Relaxed structures from a DFT study of Si on Hf's site in a stack of orthorhombic Hf0.5Zr0.5O2 between W(001) electrodes

They can include metastable forms and reference structures, such as a clean host or a free molecule. Learned potentials proposed many of the starting structures, and made any amorphous part.

A periodic cell (Hf29O120SiW78Zr30), relaxed in r2SCAN:
258
Lattice="11.3919 0 0 0.3881 11.6729 0 0.2704 -0.4301 26.0584" pbc="T T T"
W 8.338 4.24 0.046
W 10.213 6.957 0.026
W 9.501 11.453 0.048
W 10.886 2.432 0.079
W 4.03 3.325 0.059
W 8.704 2.026 1.424
W 10.584 4.727 1.429
W 8.012 6.525 1.445
W 1.02 7.421 1.446
W 9.831 9.185 1.432
W 2.825 10.064 1.412
W 7.263 10.988 1.418
W 11.293 0.221 1.453
W 4.247 1.121 1.548
W 1.74 2.93 1.454
W 6.179 3.814 1.457
W 3.63 5.571 1.517
W 5.457 8.333 1.501
W 6.512 1.567 3.035
W 5.046 10.53 3.043
W 2.094 0.679 3.098
W 10.931 2.48 3.087
W 3.949 3.374 3.107
W 8.373 4.277 3.086
W 1.383 5.148 3.056
W 5.82 6.072 3.082
W 10.213 6.967 3.079
W 3.236 7.842 3.054
W 7.647 8.755 3.081
W 0.656 9.65 3.084
W 9.479 11.436 3.078
W 7.264 10.98 4.536
W 11.301 0.233 4.606
W 4.291 1.114 4.59
W 8.723 2.027 4.577
W 1.745 2.93 4.613
W 6.169 3.835 4.605
W 10.559 4.723 4.603
W 8.016 6.529 4.619
W 1.027 7.408 4.59
W 5.453 8.297 4.643
W 9.857 9.197 4.625
W 2.86 10.1 4.562
W 3.604 5.623 4.658
W 6.512 1.582 6.123
W 10.907 2.495 6.211
W 3.96 3.398 6.171
W 8.365 4.278 6.212
W 1.343 5.119 6.189
W 5.845 6.051 6.231
W 10.23 6.955 6.232
W 3.205 7.875 6.163
W 0.707 9.683 6.215
W 5.045 10.523 6.175
W 9.467 11.44 6.18
W 2.101 0.67 6.277
W 7.689 8.82 6.273
W 7.21 11.093 7.531
W 4.37 1.148 7.621
W 2.907 10.118 7.639
W 11.092 0.262 7.71
W 8.758 2.033 7.73
W 1.719 2.911 7.705
W 8.137 6.667 7.744
W 1.026 7.347 7.658
W 6.265 3.65 7.759
W 10.423 4.703 7.79
W 5.428 8.068 7.787
W 10.136 9.176 7.828
W 3.5 5.772 7.872
Si 3.991 3.465 8.737
O 7.334 2.718 9.187
O 4.33 7.235 9.154
O 9.85 0.981 9.318
O 1.971 6.215 9.291
O 7.355 11.286 9.434
O 0.892 2.299 9.565
O 11.133 4.574 9.636
O 3.107 10.239 9.617
O 4.439 0.72 9.675
O 9.686 9.711 9.676
Hf 2.4 0.671 9.802
Hf 7.67 9.276 9.825
Hf 6.182 1.487 10.416
Hf 10.183 2.79 10.389
Hf 1.772 4.135 10.418
Hf 0.9 7.439 10.542
Hf 4.333 8.82 10.496
Hf 11.028 11.065 10.542
Hf 8.72 6.273 10.589
O 6.18 9.345 11.317
O 1.211 -0.171 11.389
O 2.475 2.221 11.435
O 9.315 4.488 11.426
O 10.515 6.864 11.4
O 11.706 9.234 11.443
O 8.367 2.236 11.493
O 3.502 4.564 11.531
O 2.549 8.088 11.558
O 8.327 8.106 11.565
O 4.819 7.173 11.713
O 6.886 0.144 11.763
O 10.511 1.111 11.812
O 5.96 3.192 11.776
O 1.356 5.818 11.848
O 0.279 3.438 11.903
O 7.235 5.803 11.913
O 3.937 10.177 12.146
O 9.666 10.544 12.112
O 4.652 1.073 12.169
Zr 0.948 1.592 12.746
Zr 4.103 2.917 12.708
Zr 7.649 3.874 12.665
Zr 3.322 6.248 12.715
Zr 6.497 7.577 12.723
Zr 2.067 9.862 12.75
Zr 8.559 0.643 12.811
Zr 10.967 5.187 12.814
Zr 10.073 8.667 12.772
Zr 5.715 11.009 12.837
O 10.359 6.885 13.95
O 1.035 -0.135 13.978
O 2.602 2.027 14.043
O 9.468 4.364 14.008
O 0.49 9.029 13.998
O 5.878 9.191 14.024
O 7.904 2.246 14.078
O 3.457 4.576 14.066
O 5.031 6.667 14.115
O 7.475 11.363 14.147
O 2.543 7.291 14.411
O 7.774 7.554 14.424
O 11.551 2.573 14.501
O 7.037 4.875 14.544
O 0.788 5.198 14.538
O 9.783 0.553 14.576
O 5.261 2.867 14.582
O 9.493 9.527 14.591
O 4.648 0.149 14.734
O 3.147 9.847 14.653
Hf 2.723 0.176 15.348
Hf 9.663 2.538 15.317
Hf 1.882 3.605 15.32
Hf 5.155 4.858 15.348
Hf 8.712 5.943 15.265
Hf 0.663 7.22 15.282
Hf 4.264 8.274 15.321
Hf 7.557 9.561 15.316
Hf 11.209 10.628 15.284
Hf 6.323 1.307 15.358
O 10.289 6.691 16.449
O 2.469 1.87 16.581
O 7.86 2.053 16.609
O 9.366 4.226 16.551
O 3.373 4.361 16.596
O 11.826 8.88 16.618
O 5.793 9.039 16.564
O 7.33 11.205 16.618
O 1.309 11.371 16.569
O 4.888 6.55 16.652
O 0.708 3.622 17.046
O 1.349 6.288 17.038
O 8.23 8.592 17.038
O 10.056 10.654 16.99
O 5.213 1.329 17.137
O 10.311 1.627 17.065
O 5.823 3.959 17.146
O 7.617 5.983 17.07
O 3.128 8.306 17.081
O 3.722 10.963 17.157
Zr 10.994 5.161 17.747
Zr 8.621 0.485 17.84
Zr 10.074 8.667 17.827
Zr 0.795 1.56 17.873
Zr 4.11 2.842 17.914
Zr 7.702 3.941 17.876
Zr 3.192 6.304 17.9
Zr 6.528 7.522 17.878
Zr 2.051 9.835 17.918
Zr 5.626 10.981 17.858
O 10.422 6.94 18.952
O 7.048 -0.179 19.114
O 1.149 -0.077 19.145
O 2.571 2.145 19.144
O 9.529 4.437 19.115
O 3.534 4.634 19.135
O 5.944 9.318 19.133
O 7.985 2.292 19.192
O 5.082 6.84 19.275
O 0.562 9.135 19.358
O 9.458 9.771 19.442
O 9.805 0.588 19.515
O 0.866 5.242 19.52
O 4.668 0.306 19.636
O 11.523 2.599 19.591
O 7.848 7.654 19.566
O 3.337 9.828 19.647
O 5.28 2.895 19.721
O 7.075 4.954 19.668
O 2.651 7.294 19.664
Hf 0.675 7.192 20.227
Hf 8.85 6.067 20.312
Hf 7.608 9.666 20.259
Hf 2.824 0.067 20.45
Hf 6.442 1.331 20.439
Hf 9.654 2.55 20.416
Hf 1.804 3.633 20.367
Hf 5.15 4.988 20.385
Hf 4.361 8.348 20.616
Hf 11.144 10.742 20.562
O 10.422 6.693 21.425
O 7.561 11.187 21.605
O 2.555 1.828 21.676
O 9.471 4.32 21.718
O 3.295 4.43 21.669
O 6.187 8.923 21.726
O 1.476 11.214 21.704
O 7.949 2.21 21.788
O 10.308 1.047 21.881
O 4.869 6.512 21.895
O 10.431 9.558 21.931
O 0.585 3.435 22.043
O 5.794 3.899 22.047
O 7.696 6.264 22.02
O 1.337 6.428 21.987
O 5.276 1.205 22.135
O 4.116 10.805 22.116
O 3.132 8.282 22.287
Zr 4.17 2.795 22.602
Zr 7.617 4.309 22.724
Zr 0.796 1.352 22.758
Zr 11.189 5.318 22.781
Zr 3.072 6.284 23.043
Zr 6.038 10.982 22.987
Zr 6.435 7.422 23.336
Zr 8.908 1.244 23.51
Zr 2.886 9.888 23.622
Zr 10.218 8.94 23.922
O 6.982 0.668 24.029
O 1.512 5.068 24.011
O 8.064 8.487 23.967
O 0.956 9.232 24.029
O 1.955 0.307 24.104
O 6.613 5.441 24.141
O 10.386 6.659 24.095
O 5.214 9.396 24.131
O 9.796 11.021 24.101
O 10.876 1.91 24.213
O 8.541 3.282 24.205
O 3.838 3.491 24.354
W 6.44 0.862 25.888
W 1.8 5.033 25.913
W 5.198 10.254 25.925
W 2.456 0.142 26.033
W 6.021 5.85 25.959
W 3.656 7.144 25.978
W 7.85 8.293 26.023
W 0.93 9.226 26.039

A periodic cell (Hf29O120SiW78Zr30), relaxed in r2SCAN:
258
Lattice="11.3919 0 0 0.3881 11.6729 0 0.2704 -0.4301 26.0584" pbc="T T T"
W 8.303 4.223 0.046
W 10.209 6.947 0.022
W 9.492 11.448 0.047
W 10.88 2.418 0.078
W 3.962 3.311 0.091
W 8.69 2.013 1.42
W 10.567 4.712 1.419
W 7.998 6.505 1.444
W 1.004 7.411 1.447
W 9.822 9.172 1.424
W 2.809 10.048 1.418
W 7.254 10.961 1.412
W 11.276 0.205 1.451
W 4.243 1.117 1.52
W 1.717 2.911 1.466
W 6.158 3.798 1.462
W 3.609 5.549 1.504
W 5.445 8.323 1.471
W 6.495 1.557 3.033
W 3.22 7.82 3.042
W 5.023 10.517 3.029
W 2.076 0.66 3.088
W 10.909 2.47 3.095
W 3.931 3.357 3.127
W 8.355 4.261 3.095
W 1.358 5.136 3.058
W 5.806 6.054 3.06
W 10.197 6.953 3.077
W 7.632 8.731 3.069
W 0.641 9.632 3.085
W 9.47 11.418 3.075
W 7.249 10.963 4.511
W 11.284 0.232 4.61
W 4.273 1.103 4.572
W 8.703 2.01 4.573
W 1.733 2.906 4.612
W 6.143 3.817 4.613
W 10.547 4.719 4.592
W 3.576 5.597 4.633
W 7.995 6.517 4.63
W 1.012 7.395 4.599
W 5.416 8.284 4.587
W 9.85 9.183 4.623
W 2.83 10.086 4.572
W 6.488 1.537 6.112
W 5.015 10.509 6.142
W 10.9 2.497 6.238
W 8.344 4.253 6.221
W 1.335 5.104 6.199
W 5.796 6.051 6.171
W 10.22 6.962 6.24
W 3.194 7.843 6.169
W 7.65 8.775 6.235
W 0.69 9.68 6.221
W 9.443 11.425 6.173
W 2.088 0.65 6.27
W 3.96 3.379 6.258
W 7.184 11.014 7.463
W 4.339 1.144 7.583
W 1.745 2.912 7.644
W 5.403 8.237 7.65
W 11.076 0.227 7.676
W 8.701 1.995 7.703
W 6.255 3.778 7.74
W 10.45 4.789 7.698
W 1.024 7.397 7.656
W 2.942 10.049 7.695
W 3.465 5.61 7.79
W 8.04 6.654 7.82
W 10.14 9.187 7.867
Si 5.947 5.953 8.886
O 7.195 2.661 9.137
O 4.602 6.991 9.235
O 9.853 0.996 9.31
O 1.996 6.266 9.254
O 7.227 11.149 9.379
O 4.437 1.118 9.579
O 1.03 2.506 9.603
O 10.989 4.842 9.712
O 3.177 10.362 9.651
Hf 2.404 0.722 9.813
O 9.658 9.746 9.755
Hf 7.702 9.192 9.906
Hf 10.401 2.813 10.23
Hf 1.745 4.411 10.28
Hf 6.385 1.204 10.387
Hf 9.019 5.887 10.371
Hf 4.269 8.77 10.416
Hf 0.86 7.504 10.54
Hf 10.985 11.123 10.58
O 6.062 9.203 11.219
O 1.097 -0.153 11.371
O 9.347 4.138 11.446
O 10.447 6.877 11.395
O 11.713 9.228 11.427
O 2.624 1.886 11.543
O 3.346 4.475 11.46
O 2.578 8.133 11.511
O 7.821 2.09 11.595
O 4.844 7.069 11.706
O 7.471 11.317 11.689
O 10.412 1.33 11.763
O 1.343 5.942 11.841
O 8.309 8.424 11.797
O 0.486 3.517 11.857
O 7.656 5.9 11.963
O 5.179 1.224 12.114
O 3.938 10.31 12.097
O 5.764 3.904 12.237
O 9.988 10.67 12.332
Zr 0.947 1.607 12.724
Zr 4.11 2.893 12.706
Zr 3.349 6.198 12.711
Zr 6.567 7.503 12.688
Zr 2.066 9.889 12.727
Zr 7.622 3.893 12.753
Zr 10.058 8.658 12.784
Zr 5.758 10.942 12.799
Zr 8.491 0.614 12.865
Zr 11.018 5.121 12.881
O 1.058 -0.109 13.965
O 9.48 4.423 14.043
O 3.454 4.562 14.042
O 10.433 6.908 13.951
O 0.548 9.058 14.02
O 5.922 9.183 13.973
O 2.59 2.049 14.065
O 7.944 2.269 14.137
O 5.054 6.651 14.117
O 7.465 11.401 14.165
O 2.573 7.28 14.376
O 11.536 2.641 14.451
O 0.826 5.212 14.543
O 7.753 7.541 14.492
O 4.64 0.167 14.639
O 9.79 0.58 14.612
O 9.5 9.51 14.644
O 3.182 9.844 14.613
O 5.206 2.84 14.702
O 7.073 4.868 14.66
Hf 2.738 0.177 15.321
Hf 9.679 2.554 15.334
Hf 1.902 3.601 15.321
Hf 5.163 4.846 15.334
Hf 8.733 5.971 15.297
Hf 0.698 7.254 15.273
Hf 4.284 8.262 15.29
Hf 7.567 9.547 15.317
Hf 11.209 10.642 15.262
Hf 6.312 1.313 15.382
O 10.315 6.715 16.456
O 5.795 9.041 16.543
O 2.485 1.87 16.578
O 7.854 2.063 16.637
O 9.391 4.234 16.575
O 3.375 4.379 16.591
O 4.911 6.548 16.648
O 11.846 8.888 16.622
O 7.329 11.199 16.619
O 1.32 11.376 16.551
O 0.714 3.616 17.044
O 1.359 6.288 17.045
O 3.132 8.297 17.047
O 10.079 10.658 17.003
O 10.316 1.634 17.081
O 7.664 5.988 17.139
O 8.227 8.604 17.06
O 3.733 10.955 17.131
O 5.21 1.307 17.155
O 5.817 3.977 17.195
Zr 11.005 5.166 17.746
Zr 8.625 0.484 17.835
Zr 10.091 8.668 17.814
Zr 0.806 1.555 17.864
Zr 4.113 2.845 17.901
Zr 7.712 3.941 17.881
Zr 3.208 6.298 17.884
Zr 6.532 7.519 17.869
Zr 2.057 9.831 17.889
Zr 5.628 10.964 17.858
O 10.418 6.938 18.956
O 7.055 -0.197 19.111
O 1.139 -0.089 19.138
O 2.576 2.131 19.132
O 9.54 4.424 19.13
O 3.525 4.624 19.13
O 5.942 9.301 19.13
O 7.979 2.285 19.203
O 5.087 6.824 19.267
O 0.57 9.127 19.348
O 9.47 9.754 19.45
O 9.796 0.581 19.524
O 0.86 5.236 19.53
O 4.676 0.284 19.643
O 11.53 2.581 19.596
O 7.837 7.646 19.584
O 3.342 9.821 19.625
O 7.086 4.927 19.71
O 2.657 7.284 19.659
O 5.255 2.878 19.753
Hf 0.677 7.19 20.221
Hf 8.849 6.064 20.308
Hf 7.616 9.655 20.252
Hf 2.82 0.058 20.43
Hf 6.447 1.313 20.431
Hf 9.654 2.549 20.41
Hf 1.805 3.624 20.353
Hf 5.15 4.978 20.377
Hf 11.151 10.736 20.543
Hf 4.365 8.34 20.592
O 10.421 6.687 21.425
O 2.543 1.818 21.648
O 7.573 11.174 21.606
O 9.478 4.311 21.733
O 3.284 4.439 21.666
O 6.186 8.925 21.725
O 1.484 11.197 21.706
O 7.948 2.204 21.79
O 10.31 1.038 21.882
O 4.873 6.514 21.887
O 10.442 9.551 21.927
O 0.59 3.434 22.042
O 7.709 6.267 22.034
O 1.326 6.446 21.995
O 5.288 1.188 22.136
O 5.787 3.914 22.06
O 4.116 10.812 22.104
O 3.133 8.286 22.268
Zr 4.169 2.775 22.545
Zr 0.79 1.356 22.748
Zr 7.616 4.305 22.717
Zr 11.188 5.311 22.773
Zr 3.071 6.294 23.015
Zr 6.041 10.957 22.975
Zr 6.435 7.415 23.325
Zr 8.9 1.233 23.5
Zr 2.866 9.906 23.581
Zr 10.217 8.935 23.893
O 6.976 0.641 24.032
O 1.524 5.055 24.003
O 8.057 8.491 23.962
O 0.945 9.231 24.019
O 1.945 0.314 24.101
O 6.614 5.438 24.14
O 10.385 6.654 24.096
O 5.182 9.383 24.111
O 9.793 11.008 24.099
O 10.868 1.909 24.21
O 8.511 3.263 24.211
O 3.809 3.297 24.336
W 6.476 0.81 25.906
W 1.779 5.033 25.901
W 5.165 10.221 25.913
W 2.448 0.114 26.021
W 6.01 5.83 25.955
W 3.642 7.12 25.97
W 7.85 8.273 26.015
W 0.934 9.211 26.029

A periodic cell (Hf30O120W78Zr30), relaxed in r2SCAN:
258
Lattice="11.3919 0 0 0.3881 11.6729 0 0.2704 -0.4301 26.0584" pbc="T T T"
W 8.344 4.259 0.046
W 10.22 6.982 0.031
W 10.912 2.449 0.08
W 4.03 3.353 0.076
W 9.508 11.471 0.052
W 8.725 2.047 1.42
W 10.601 4.746 1.42
W 8.024 6.541 1.446
W 9.846 9.205 1.435
W 2.838 10.08 1.431
W 7.277 11.002 1.413
W 11.308 0.236 1.458
W 4.264 1.149 1.539
W 1.756 2.946 1.469
W 6.193 3.832 1.461
W 3.64 5.589 1.521
W 1.03 7.438 1.457
W 5.467 8.349 1.501
W 6.53 1.593 3.033
W 5.056 10.552 3.042
W 2.112 0.701 3.102
W 10.956 2.502 3.092
W 3.965 3.397 3.129
W 8.395 4.296 3.086
W 1.398 5.17 3.071
W 5.833 6.092 3.077
W 10.225 6.987 3.092
W 3.245 7.855 3.062
W 7.658 8.772 3.076
W 0.675 9.668 3.098
W 9.503 11.454 3.075
W 7.284 11.004 4.516
W 11.327 0.257 4.617
W 4.312 1.146 4.583
W 8.755 2.045 4.567
W 1.784 2.957 4.645
W 6.186 3.86 4.608
W 10.589 4.749 4.588
W 8.029 6.554 4.626
W 1.034 7.431 4.615
W 5.454 8.317 4.644
W 9.877 9.218 4.632
W 2.874 10.126 4.585
W 3.611 5.641 4.661
W 6.546 1.594 6.111
W 10.93 2.515 6.222
W 8.412 4.312 6.202
W 1.362 5.135 6.222
W 5.844 6.069 6.202
W 3.205 7.898 6.181
W 7.69 8.859 6.237
W 0.719 9.725 6.239
W 5.072 10.549 6.166
W 9.491 11.453 6.172
W 2.131 0.69 6.288
W 4.027 3.444 6.279
W 10.207 6.957 6.273
W 7.231 11.106 7.49
W 4.392 1.238 7.56
W 11.134 0.282 7.71
W 8.784 1.981 7.705
W 6.435 3.754 7.73
W 10.525 4.708 7.691
W 1 7.442 7.653
W 2.983 10.145 7.677
W 1.802 2.964 7.755
W 7.976 6.831 7.797
W 5.444 8.012 7.804
W 3.53 5.763 7.858
W 10.134 9.207 7.869
O 7.331 2.662 9.189
O 4.33 7.163 9.18
O 9.813 0.974 9.331
O 1.874 6.27 9.253
O 7.051 11.195 9.411
Hf 4.324 3.557 9.546
O 0.785 2.414 9.647
O 3.323 10.45 9.641
Hf 2.359 0.802 9.731
O 4.484 1.425 9.655
O 10.832 4.771 9.719
O 9.616 9.799 9.73
Hf 7.665 9.243 9.873
Hf 1.503 4.371 10.198
Hf 10.156 2.796 10.345
Hf 4.266 8.795 10.445
Hf 6.445 1.274 10.513
Hf 8.782 6.172 10.537
Hf 0.843 7.499 10.543
Hf 11.006 11.101 10.558
O 3.392 4.424 11.271
O 6.097 9.2 11.309
O 1.13 -0.183 11.361
O 10.493 6.825 11.45
O 11.678 9.22 11.433
O 2.601 1.916 11.536
O 8.085 2.064 11.545
O 5.78 3.403 11.492
O 9.207 4.311 11.494
O 2.54 8.14 11.506
O 8.342 8.1 11.573
O 4.769 7.066 11.696
O 7.495 11.346 11.71
O 10.434 1.222 11.811
O 0.356 3.483 11.886
O 7.28 5.788 11.881
O 1.353 5.889 11.854
O 5.123 1.104 12.186
O 3.932 10.242 12.161
O 9.908 10.572 12.304
Zr 0.928 1.575 12.707
Zr 4.076 2.819 12.688
Zr 7.5 3.833 12.653
Zr 3.269 6.213 12.685
Zr 6.474 7.502 12.691
Zr 2.043 9.881 12.727
Zr 10.051 8.614 12.798
Zr 5.762 10.887 12.821
Zr 8.548 0.556 12.9
Zr 10.963 5.126 12.854
O 3.481 4.526 13.924
O 1.024 -0.133 13.969
O 9.447 4.378 14.035
O 10.386 6.871 13.981
O 0.507 9.007 14.002
O 5.893 9.152 14.027
O 2.592 2.016 14.061
O 7.922 2.245 14.088
O 5.021 6.655 14.115
O 7.46 11.362 14.181
O 2.549 7.252 14.37
O 7.781 7.529 14.389
O 11.521 2.576 14.467
O 5.314 2.861 14.459
O 7.01 4.875 14.49
O 0.813 5.181 14.524
O 9.771 0.538 14.639
O 9.483 9.486 14.637
O 3.132 9.819 14.643
O 4.625 0.141 14.672
Hf 2.718 0.147 15.338
Hf 9.651 2.536 15.326
Hf 1.851 3.566 15.31
Hf 5.137 4.852 15.308
Hf 8.707 5.935 15.262
Hf 0.669 7.21 15.281
Hf 4.254 8.255 15.313
Hf 7.556 9.518 15.34
Hf 11.206 10.597 15.28
Hf 6.301 1.29 15.35
O 3.372 4.325 16.519
O 10.285 6.663 16.453
O 2.444 1.841 16.58
O 7.839 2.022 16.611
O 9.34 4.208 16.566
O 4.868 6.518 16.646
O 11.818 8.855 16.623
O 5.783 9 16.565
O 7.309 11.175 16.626
O 1.299 11.342 16.566
O 0.687 3.603 17.022
O 7.587 5.961 17.046
O 1.344 6.258 17.028
O 8.222 8.555 17.043
O 10.055 10.633 16.998
O 5.172 1.307 17.092
O 10.298 1.622 17.081
O 5.817 3.917 17.077
O 3.107 8.287 17.057
O 3.72 10.931 17.139
Zr 8.617 0.466 17.841
Zr 10.98 5.142 17.751
Zr 10.069 8.654 17.833
Zr 0.78 1.539 17.877
Zr 4.095 2.828 17.893
Zr 7.676 3.921 17.873
Zr 3.175 6.301 17.897
Zr 6.518 7.491 17.887
Zr 2.043 9.819 17.92
Zr 5.613 10.961 17.866
O 10.418 6.925 18.953
O 7.037 -0.184 19.116
O 1.15 -0.09 19.142
O 2.562 2.144 19.134
O 9.517 4.426 19.12
O 3.536 4.622 19.096
O 5.943 9.306 19.133
O 7.98 2.283 19.193
O 5.066 6.836 19.277
O 0.551 9.125 19.362
O 9.447 9.762 19.438
O 9.797 0.576 19.521
O 0.866 5.232 19.511
O 4.656 0.308 19.621
O 11.514 2.592 19.588
O 7.054 4.961 19.638
O 2.639 7.293 19.648
O 7.844 7.64 19.566
O 3.34 9.819 19.636
O 5.289 2.89 19.678
Hf 0.669 7.181 20.229
Hf 8.845 6.055 20.316
Hf 7.602 9.656 20.263
Hf 6.438 1.327 20.438
Hf 9.645 2.542 20.416
Hf 1.793 3.622 20.365
Hf 5.136 4.981 20.375
Hf 2.819 0.055 20.452
Hf 4.359 8.345 20.627
Hf 11.133 10.732 20.573
O 10.418 6.681 21.425
O 3.295 4.42 21.645
O 7.549 11.181 21.602
O 2.548 1.821 21.667
O 9.462 4.313 21.722
O 6.181 8.912 21.725
O 1.471 11.207 21.702
O 7.944 2.202 21.788
O 10.305 1.045 21.884
O 4.86 6.505 21.893
O 10.411 9.554 21.932
O 0.585 3.432 22.042
O 5.792 3.883 22.024
O 7.684 6.251 22.014
O 1.337 6.414 21.982
O 5.263 1.201 22.128
O 4.116 10.792 22.105
O 3.122 8.278 22.285
Zr 4.16 2.793 22.598
Zr 7.607 4.302 22.728
Zr 0.793 1.349 22.758
Zr 11.188 5.316 22.79
Zr 6.036 10.981 22.991
Zr 3.071 6.29 23.054
Zr 6.434 7.42 23.341
Zr 8.91 1.249 23.517
Zr 2.88 9.888 23.628
Zr 10.216 8.948 23.944
O 6.978 0.674 24.024
O 1.519 5.069 24.015
O 8.062 8.489 23.962
O 0.949 9.248 24.03
O 1.963 0.315 24.099
O 6.607 5.437 24.14
O 10.398 6.665 24.096
O 5.213 9.399 24.131
O 9.806 11.033 24.101
O 10.884 1.92 24.216
O 8.543 3.287 24.207
O 3.858 3.491 24.351
W 6.465 0.867 25.894
W 1.812 5.049 25.92
W 5.197 10.259 25.93
W 2.464 0.139 26.03
W 6.024 5.863 25.961
W 3.662 7.164 25.979
W 7.864 8.301 26.018
W 0.95 9.234 26.044
